Relaxed structures: Pm-3n V3Si(100) on Fm-3m TiC(100)

4 cells of V3Si(100) on 9 of TiC(100), with [001] along [011]; the film is strained by −1.8% and −1.8% in the plane and +1.5% along its normal. The learned potential PET-MAD placed the film on the substrate, for up to three pairs of terminations. DFT then relaxed up to 6 Å on each side of the interface, with the rest of the substrate held and the rest of the film rigid, and the same atoms of each slab alone.

The interface (54 C, 20 Si, 54 Ti and 60 V atoms), relaxed in r2SCAN+rVV10:
188
Lattice="9.1767 0 0 0 9.1767 0 0 0 38.4" pbc="T T F"
C -0.001 0 7.537
C 3.058 0 7.537
C 6.117 0 7.537
C -0.001 3.059 7.537
C 3.058 3.059 7.537
C 6.117 3.059 7.537
C -0.001 6.118 7.537
C 3.058 6.118 7.537
C 6.117 6.118 7.537
Ti 1.528 1.53 7.638
Ti 4.587 1.53 7.638
Ti 7.646 1.53 7.638
Ti 1.528 4.589 7.638
Ti 4.587 4.589 7.638
Ti 7.646 4.589 7.638
Ti 1.528 7.648 7.638
Ti 4.587 7.648 7.638
Ti 7.646 7.648 7.638
Ti 3.058 0.002 9.727
Ti 6.117 0.002 9.727
Ti 9.176 0.002 9.727
C 1.528 1.529 9.711
C 4.587 1.529 9.711
C 7.645 1.529 9.711
Ti 3.058 3.061 9.727
Ti 6.117 3.061 9.727
Ti 9.176 3.061 9.727
C 1.528 4.588 9.711
C 4.587 4.588 9.711
C 7.645 4.588 9.711
Ti 3.058 6.12 9.727
Ti 6.117 6.12 9.727
Ti 9.176 6.12 9.727
C 1.528 7.647 9.711
C 4.587 7.647 9.711
C 7.645 7.647 9.711
C 0 -0.001 11.864
C 3.058 -0.001 11.864
C 6.117 -0.001 11.864
Ti 1.528 1.532 11.872
Ti 4.587 1.532 11.872
Ti 7.646 1.532 11.872
C 0 3.058 11.864
C 3.058 3.058 11.864
C 6.117 3.058 11.864
Ti 1.528 4.591 11.872
Ti 4.587 4.591 11.872
Ti 7.646 4.591 11.872
C 0 6.117 11.864
C 3.058 6.117 11.864
C 6.117 6.117 11.864
Ti 1.528 7.65 11.872
Ti 4.587 7.65 11.872
Ti 7.646 7.65 11.872
C 1.531 1.53 14.017
C 4.584 1.53 14.025
C 7.653 1.53 14.015
Ti 0.008 3.07 14.013
Ti 3.052 3.076 14.008
Ti 6.121 3.082 13.992
C 4.585 4.596 14.04
C 7.649 4.595 14.041
Ti 0.004 6.118 14.038
Ti 3.056 6.118 14.042
Ti 6.115 6.118 14.034
C 4.585 7.641 14.04
C 7.649 7.642 14.041
Ti 0.008 9.167 14.013
Ti 3.052 9.16 14.008
Ti 6.121 9.155 13.993
C 1.533 4.596 14.061
C 1.533 7.641 14.061
Ti 4.593 1.53 16.049
C 6.112 0.01 16.139
Ti 1.542 1.53 16.132
Ti 7.651 1.53 16.08
C 6.112 3.05 16.139
C 3.071 0.006 16.194
C 0.003 3.07 16.172
C 3.071 3.054 16.194
Ti 1.529 4.601 16.203
Ti 4.58 4.595 16.188
Ti 7.658 4.603 16.173
C 6.121 6.118 16.235
Ti 1.529 7.635 16.203
Ti 4.58 7.641 16.188
Ti 7.658 7.634 16.173
C 0.003 9.167 16.172
C 0.008 6.118 16.274
C 3.047 6.118 16.287
Ti 6.149 0.041 18.148
Ti 6.149 3.019 18.148
Ti 9.165 0.073 18.22
Ti 9.165 2.987 18.22
Ti 3.065 0.056 18.254
C 1.529 1.53 18.273
C 7.651 1.53 18.324
Ti 3.065 3.004 18.254
Ti 6.111 6.118 18.329
C 4.592 4.527 18.434
Ti 3.094 6.118 18.435
Ti 9.123 6.118 18.418
C 4.592 7.709 18.434
C 7.643 4.521 18.47
C 7.643 7.715 18.47
C 4.643 1.53 18.722
C 1.52 4.543 18.662
C 1.52 7.694 18.661
Si 1.421 1.529 20.237
Si 5.929 1.53 20.387
V 4.819 3.988 20.382
V 7.221 4 20.414
V 4.819 8.248 20.383
V 7.221 8.237 20.414
V 0.305 3.978 20.572
V 2.512 3.952 20.581
V 0.306 8.257 20.572
V 2.511 8.284 20.581
Si 1.439 6.118 20.711
Si 6.007 6.118 20.861
V 8.316 1.53 21.226
V 3.634 1.53 21.3
V 3.696 6.118 21.611
V 8.328 6.118 21.625
V 1.401 0.432 22.725
V 5.996 0.414 22.694
V 1.401 2.627 22.724
V 5.996 2.645 22.694
Si 3.714 3.801 22.81
Si 8.28 3.798 22.809
Si 3.714 8.435 22.81
Si 8.28 8.438 22.809
V 5.998 4.945 22.94
V 1.412 4.956 22.881
V 1.412 7.279 22.881
V 5.998 7.291 22.94
V 3.708 1.529 23.921
V 8.285 1.53 23.902
V 3.709 6.118 24.008
V 8.292 6.118 24.016
Si 1.408 1.53 25.115
Si 5.999 1.53 25.112
V 4.84 3.806 25.143
V 7.155 3.808 25.144
V 4.84 8.43 25.143
V 7.155 8.428 25.144
V 0.261 3.805 25.158
V 2.56 3.806 25.162
Si 1.412 6.118 25.184
Si 5.998 6.118 25.217
V 0.261 8.431 25.158
V 2.559 8.43 25.162
V 3.705 1.53 26.339
V 8.293 1.53 26.339
V 3.705 6.119 26.339
V 8.293 6.119 26.339
V 1.408 0.39 27.516
V 5.996 0.39 27.516
V 1.409 2.668 27.518
V 5.997 2.668 27.518
Si 3.702 3.824 27.498
Si 8.291 3.824 27.498
V 1.408 4.978 27.516
V 5.996 4.978 27.516
V 1.409 7.257 27.518
V 5.997 7.257 27.518
Si 3.702 8.412 27.498
Si 8.291 8.412 27.498
V 3.703 1.53 28.789
V 8.291 1.53 28.789
V 3.703 6.118 28.789
V 8.291 6.118 28.789
V 0.193 3.824 29.84
V 2.625 3.822 29.842
V 4.782 3.824 29.84
V 7.214 3.822 29.842
V 0.193 8.412 29.84
V 2.625 8.411 29.842
V 4.782 8.412 29.84
V 7.214 8.411 29.842
Si 1.408 1.53 29.864
Si 5.996 1.53 29.864
Si 1.408 6.119 29.864
Si 5.996 6.119 29.864
V 3.699 1.532 30.987
V 8.288 1.532 30.987
V 3.699 6.12 30.987
V 8.288 6.12 30.987

The strained slab of Pm-3n V3Si(100) alone (20 Si and 60 V atoms), relaxed in r2SCAN+rVV10:
80
Lattice="9.1767 0 0 0 9.1767 0 0 0 24" pbc="T T F"
Si 1.435 1.532 6.667
Si 6.023 1.532 6.667
Si 1.435 6.12 6.667
Si 6.023 6.12 6.667
V 0.402 3.826 6.827
V 2.468 3.826 6.827
V 4.991 3.826 6.826
V 7.056 3.826 6.827
V 0.402 8.414 6.827
V 2.468 8.414 6.827
V 4.991 8.414 6.826
V 7.056 8.414 6.827
V 3.729 1.529 7.695
V 8.318 1.529 7.695
V 3.729 6.117 7.695
V 8.318 6.117 7.695
V 1.435 0.411 9.039
V 6.023 0.411 9.039
V 1.435 2.649 9.041
V 6.023 2.649 9.041
V 1.435 5 9.039
V 6.023 5 9.039
V 1.435 7.238 9.041
V 6.023 7.238 9.041
Si 3.729 3.824 9.059
Si 8.318 3.824 9.059
Si 3.729 8.412 9.058
Si 8.318 8.412 9.059
V 3.729 1.53 10.2
V 8.318 1.53 10.2
V 3.729 6.118 10.2
V 8.318 6.118 10.2
Si 1.435 1.53 11.388
Si 6.024 1.53 11.388
V 0.278 3.824 11.379
V 2.592 3.824 11.379
V 4.866 3.824 11.379
V 7.181 3.824 11.379
Si 1.435 6.118 11.388
Si 6.024 6.118 11.388
V 0.278 8.412 11.379
V 2.592 8.412 11.379
V 4.866 8.412 11.379
V 7.181 8.412 11.379
V 3.73 1.53 12.572
V 8.318 1.53 12.572
V 3.73 6.119 12.572
V 8.318 6.119 12.572
V 1.433 0.39 13.749
V 6.021 0.39 13.749
Si 3.727 3.824 13.732
Si 8.316 3.824 13.732
V 1.433 4.978 13.749
V 6.021 4.978 13.749
Si 3.727 8.413 13.732
Si 8.316 8.413 13.732
V 1.434 2.669 13.751
V 6.022 2.669 13.751
V 1.434 7.257 13.751
V 6.022 7.257 13.751
V 3.728 1.53 15.022
V 8.316 1.53 15.022
V 3.728 6.119 15.022
V 8.316 6.119 15.022
Si 1.433 1.531 16.098
Si 6.021 1.531 16.098
V 0.218 3.824 16.073
V 2.65 3.822 16.076
V 4.807 3.824 16.073
V 7.239 3.822 16.076
Si 1.433 6.119 16.098
Si 6.021 6.119 16.098
V 0.218 8.412 16.073
V 2.65 8.411 16.076
V 4.807 8.412 16.073
V 7.239 8.411 16.076
V 3.724 1.532 17.22
V 8.313 1.532 17.22
V 3.724 6.12 17.22
V 8.313 6.12 17.22

The interface (54 C, 20 Si, 54 Ti and 60 V atoms), relaxed in r2SCAN+rVV10:
188
Lattice="9.1767 0 0 0 9.1767 0 0 0 38.4" pbc="T T F"
C -0.001 0 7.675
C 3.058 0 7.675
C 6.117 0 7.675
C -0.001 3.059 7.675
C 3.058 3.059 7.675
C 6.117 3.059 7.675
C -0.001 6.118 7.675
C 3.058 6.118 7.675
C 6.117 6.118 7.675
Ti 1.528 1.53 7.775
Ti 4.587 1.53 7.775
Ti 7.646 1.53 7.775
Ti 1.528 4.589 7.775
Ti 4.587 4.589 7.775
Ti 7.646 4.589 7.775
Ti 1.528 7.648 7.775
Ti 4.587 7.648 7.775
Ti 7.646 7.648 7.775
C 1.528 1.529 9.848
C 4.587 1.529 9.848
C 7.645 1.529 9.848
C 1.528 4.588 9.848
C 4.587 4.588 9.848
C 7.645 4.588 9.848
C 1.528 7.647 9.848
C 4.587 7.647 9.848
C 7.645 7.647 9.848
Ti 3.058 0.002 9.865
Ti 6.117 0.002 9.865
Ti 9.176 0.002 9.865
Ti 3.058 3.061 9.865
Ti 6.117 3.061 9.865
Ti 9.176 3.061 9.865
Ti 3.058 6.12 9.865
Ti 6.117 6.12 9.865
Ti 9.176 6.12 9.865
C 0 -0.001 12.001
C 3.058 -0.001 12.001
C 6.117 -0.001 12.001
Ti 1.528 1.532 12.009
Ti 4.587 1.532 12.009
Ti 7.646 1.532 12.009
C 0 3.058 12.001
C 3.058 3.058 12.001
C 6.117 3.058 12.001
Ti 1.528 4.591 12.009
Ti 4.587 4.591 12.009
Ti 7.646 4.591 12.009
C 0 6.117 12.001
C 3.058 6.117 12.001
C 6.117 6.117 12.001
Ti 1.528 7.65 12.009
Ti 4.587 7.65 12.009
Ti 7.646 7.65 12.009
Ti 3.057 9.172 14.146
Ti 6.119 9.172 14.147
C 1.532 1.538 14.17
C 4.588 1.538 14.167
C 7.644 1.538 14.171
Ti -0.001 3.071 14.171
Ti 3.045 3.058 14.15
Ti 6.131 3.058 14.15
C 1.527 4.589 14.187
C 4.588 4.588 14.202
C 7.648 4.589 14.189
Ti -0.001 6.113 14.178
Ti 3.046 6.122 14.161
Ti 6.129 6.122 14.161
C 1.532 7.636 14.163
C 4.588 7.639 14.169
C 7.643 7.637 14.164
Ti -0.001 9.171 14.151
Ti 4.587 4.585 16.233
C 0 0.007 16.259
C 3.073 0.002 16.28
C 6.102 0.003 16.281
Ti 1.529 1.531 16.279
Ti 4.588 1.543 16.254
Ti 7.647 1.532 16.282
Ti 1.534 7.638 16.299
Ti 4.588 7.628 16.283
Ti 7.644 7.638 16.3
C 0 3.057 16.402
C 3.077 3.065 16.382
C 6.1 3.066 16.388
Ti 1.533 4.588 16.356
Ti 7.64 4.588 16.357
C 0 6.113 16.397
C 3.082 6.102 16.393
C 6.095 6.102 16.396
Ti 3.121 0.023 18.307
Ti 6.056 0.021 18.308
Ti 9.175 0.021 18.28
C 1.554 1.449 18.549
C 7.621 1.45 18.548
Ti 3.067 2.914 18.483
Ti 6.114 2.912 18.493
Ti 0.006 2.987 18.528
C 1.565 4.594 18.539
C 7.603 4.595 18.545
Ti 0.004 6.202 18.529
Ti 3.059 6.249 18.513
Ti 6.124 6.256 18.518
C 1.561 7.696 18.454
C 7.613 7.696 18.455
C 4.589 7.676 18.647
C 4.589 1.499 18.68
C 4.51 4.535 19.516
V 1.64 8.748 20.228
V 7.546 8.773 20.232
V 2.052 4.482 20.357
V 7.186 4.481 20.374
V 4.59 7.969 20.868
V 4.592 0.944 20.963
V 4.592 3.324 21.245
V 4.591 5.576 21.281
Si 2.294 2.176 21.468
Si 6.892 2.174 21.467
Si 6.845 6.723 21.546
V 0.004 1.077 21.607
Si 2.339 6.719 21.554
V 0.007 3.39 21.703
V 0.007 5.575 21.651
V 0.002 7.88 21.74
V 2.315 9.06 22.538
V 6.861 9.062 22.537
V 2.316 4.457 22.678
V 6.863 4.459 22.678
Si 4.589 9.05 23.709
V 3.433 2.148 23.805
V 5.749 2.147 23.801
V 1.201 2.166 23.844
V 7.981 2.166 23.844
Si 4.59 4.457 23.793
V 3.443 6.772 23.84
V 5.739 6.772 23.835
Si 0.003 4.475 23.943
V 1.197 6.772 23.883
V 7.984 6.772 23.881
Si 0.001 9.08 23.917
V 2.33 4.463 25.02
V 6.854 4.462 25.017
V 2.336 9.049 24.986
V 6.843 9.048 24.987
V 0.001 1.008 26.216
V 4.59 1.008 26.216
Si 2.297 2.17 26.215
Si 6.885 2.17 26.215
V 0.001 3.332 26.213
V 4.59 3.332 26.213
V 0.001 5.596 26.216
V 4.59 5.596 26.216
Si 2.297 6.759 26.215
Si 6.885 6.759 26.215
V 0.001 7.92 26.213
V 4.59 7.92 26.213
V 2.298 4.464 27.405
V 6.886 4.464 27.405
V 2.298 9.052 27.405
V 6.886 9.052 27.405
V 1.151 2.169 28.547
V 5.739 2.169 28.547
Si 0.002 4.464 28.523
Si 4.591 4.464 28.523
V 1.151 6.758 28.547
V 5.739 6.758 28.547
Si 0.002 9.052 28.523
Si 4.591 9.052 28.523
V 3.444 2.169 28.55
V 8.032 2.169 28.55
V 3.444 6.758 28.55
V 8.032 6.758 28.55
V 2.298 4.465 29.827
V 6.886 4.465 29.827
V 2.298 9.053 29.827
V 6.886 9.053 29.827
V 0.002 0.899 30.826
V 4.591 0.899 30.826
Si 2.296 2.171 30.843
Si 6.884 2.171 30.843
V 0.002 3.44 30.824
V 4.591 3.44 30.824
V 0.002 5.487 30.826
V 4.591 5.487 30.826
Si 2.296 6.759 30.843
Si 6.884 6.759 30.843
V 0.002 8.029 30.824
V 4.591 8.029 30.824

The strained slab of Pm-3n V3Si(100) alone (20 Si and 60 V atoms), relaxed in r2SCAN+rVV10:
80
Lattice="9.1767 0 0 0 9.1767 0 0 0 24" pbc="T T F"
V 2.293 4.443 6.746
V 6.886 4.443 6.746
V 2.296 9.031 6.746
V 6.883 9.031 6.746
V 0.002 0.96 7.925
V 4.59 0.961 7.925
Si 2.296 2.149 7.861
Si 6.884 2.149 7.861
V 0.002 3.336 7.926
V 4.59 3.337 7.926
V 0.002 5.549 7.925
V 4.59 5.549 7.925
Si 2.296 6.737 7.861
Si 6.884 6.737 7.861
V 0.002 7.925 7.926
V 4.59 7.925 7.926
V 2.297 4.443 8.943
V 6.885 4.443 8.942
V 2.296 9.031 8.943
V 6.885 9.031 8.943
V 1.173 2.149 10.214
V 3.419 2.149 10.215
V 5.762 2.149 10.214
V 8.007 2.149 10.215
Si 0.002 4.443 10.249
Si 4.59 4.443 10.249
V 1.173 6.737 10.214
V 3.419 6.738 10.215
V 5.762 6.737 10.214
V 8.007 6.737 10.215
Si 0.002 9.032 10.249
Si 4.59 9.032 10.249
V 2.296 4.443 11.414
V 6.884 4.443 11.414
V 2.296 9.032 11.414
V 6.884 9.032 11.414
V 0.002 0.987 12.593
V 4.59 0.987 12.593
Si 2.297 2.15 12.592
Si 6.886 2.15 12.592
V 0.002 3.311 12.591
V 4.59 3.311 12.591
V 0.002 5.575 12.593
V 4.59 5.575 12.593
Si 2.297 6.738 12.592
Si 6.886 6.738 12.592
V 0.002 7.899 12.591
V 4.59 7.899 12.591
V 2.299 4.443 13.782
V 6.887 4.443 13.782
V 2.299 9.031 13.782
V 6.887 9.031 13.782
V 1.152 2.148 14.924
V 3.444 2.148 14.928
V 5.74 2.148 14.924
V 8.033 2.148 14.928
Si 0.003 4.443 14.9
Si 4.591 4.443 14.9
V 1.152 6.737 14.924
V 3.444 6.737 14.928
V 5.74 6.737 14.924
V 8.033 6.737 14.928
Si 0.003 9.031 14.9
Si 4.591 9.031 14.9
V 2.299 4.444 16.204
V 6.887 4.444 16.204
V 2.299 9.033 16.204
V 6.887 9.033 16.204
V 0.003 0.878 17.203
V 4.591 0.878 17.203
Si 2.297 2.15 17.221
Si 6.885 2.15 17.221
V 0.003 3.419 17.201
V 4.591 3.419 17.201
V 0.003 5.466 17.203
V 4.591 5.466 17.203
Si 2.297 6.738 17.221
Si 6.885 6.738 17.221
V 0.003 8.008 17.201
V 4.591 8.008 17.201
